Relaxed structures: Si/Si0.6875Ge0.3125 on Si0.6875Ge0.3125(110)

Each layer is strained to the substrate's lattice, and an alloy is one quasirandom cell.

A superlattice of the two layers (Ge20Si108), relaxed in r2SCAN:
128
Lattice="7.7782 0 0 0 11 0 0 0 30.7982" pbc="T T T"
Si 1.938 4.155 0.99
Si 5.84 4.157 0.993
Si 0.001 5.52 0.959
Si 3.888 5.491 1.003
Si 1.936 9.622 0.963
Si 5.842 9.625 0.957
Si 0.003 10.988 0.977
Si 3.886 10.963 0.978
Si 0 1.386 2.876
Si 3.889 1.383 2.865
Si 1.943 2.745 2.877
Si 5.835 2.747 2.879
Si 3.89 6.887 2.893
Si 7.777 6.887 2.878
Si 1.943 8.241 2.875
Si 5.835 8.245 2.872
Si 3.889 0.001 4.78
Si 1.946 4.131 4.786
Si 5.832 4.13 4.79
Si -0.001 5.491 4.78
Si 3.889 5.494 4.793
Si 1.945 9.637 4.779
Si 5.833 9.637 4.778
Si 0 10.998 4.784
Si 0 1.383 6.693
Si 3.889 1.383 6.693
Si 1.944 2.745 6.694
Si 5.833 2.744 6.697
Si 0 6.883 6.686
Si 3.889 6.884 6.695
Si 1.944 8.247 6.689
Si 5.833 8.247 6.688
Si 1.944 4.134 8.6
Si 5.834 4.134 8.602
Si 0 5.497 8.596
Si 3.889 5.496 8.6
Si 1.944 9.632 8.601
Si 5.834 9.633 8.6
Si 0 10.995 8.601
Si 3.889 10.995 8.602
Si 0 1.383 10.509
Si 3.888 1.385 10.51
Si 1.944 2.747 10.507
Si 5.834 2.746 10.51
Si 0 6.881 10.505
Si 3.889 6.883 10.504
Si 1.944 8.244 10.51
Si 5.834 8.245 10.51
Si 1.945 4.133 12.415
Si 5.832 4.134 12.417
Si 0 5.496 12.415
Si 3.889 5.496 12.408
Si 1.946 9.632 12.42
Si 5.832 9.635 12.418
Si 0.001 10.993 12.417
Si 3.888 10.995 12.417
Si 3.89 1.372 14.331
Si 7.777 1.383 14.322
Si 1.947 2.736 14.318
Si 5.831 2.737 14.319
Si 3.892 6.881 14.313
Si 7.776 6.902 14.307
Si 1.948 8.248 14.333
Si 5.83 8.25 14.328
Si 1.968 4.122 16.215
Si 5.81 4.1 16.236
Si 3.893 5.477 16.2
Ge 7.774 5.496 16.249
Si 1.939 9.64 16.244
Si 5.839 9.631 16.246
Si 3.892 10.989 16.248
Si 7.776 10.995 16.227
Si 7.757 1.361 18.14
Si 5.832 2.714 18.14
Ge 3.885 6.902 18.122
Si 3.909 1.341 18.181
Ge 1.946 2.737 18.167
Si 0.005 6.907 18.192
Si 1.921 8.278 18.167
Si 5.858 8.269 18.174
Si 1.907 4.141 20.107
Ge 5.874 4.12 20.079
Si 0.023 5.547 20.112
Ge 3.867 5.493 20.102
Si 1.961 9.605 20.112
Si 5.817 9.599 20.117
Si 3.893 10.955 20.088
Ge 7.774 10.992 20.11
Si 0.001 6.906 22.043
Si 0.004 1.343 22.087
Ge 3.884 1.32 22.054
Ge 5.859 2.738 22.084
Ge 1.917 2.761 22.059
Ge 3.89 6.898 22.088
Si 1.924 8.278 22.067
Si 5.856 8.271 22.064
Si 1.961 4.143 24.004
Si 5.817 4.123 24.026
Si 3.892 5.473 24.004
Ge 7.776 5.52 24.011
Si 1.931 9.629 24.006
Si 5.848 9.623 24.002
Si 0.001 10.988 24.002
Si 3.89 10.956 24.024
Si 3.91 1.339 25.936
Si 7.757 1.364 25.906
Ge 1.945 2.735 25.937
Si 5.833 2.714 25.91
Ge 3.886 6.905 25.912
Si 1.92 8.275 25.932
Si 5.859 8.269 25.936
Si 0.005 6.913 25.964
Si 1.906 4.139 27.878
Ge 5.874 4.116 27.851
Si 0.022 5.543 27.877
Ge 3.867 5.49 27.887
Si 1.959 9.61 27.87
Si 5.819 9.601 27.877
Si 3.894 10.961 27.851
Ge 7.773 10.996 27.877
Ge 3.883 1.331 29.815
Ge 1.913 2.77 29.835
Si 0.004 6.887 29.822
Si 1.92 8.277 29.822
Si 5.859 8.268 29.823
Si 0.004 1.343 29.858
Ge 5.862 2.745 29.86
Ge 3.887 6.902 29.868
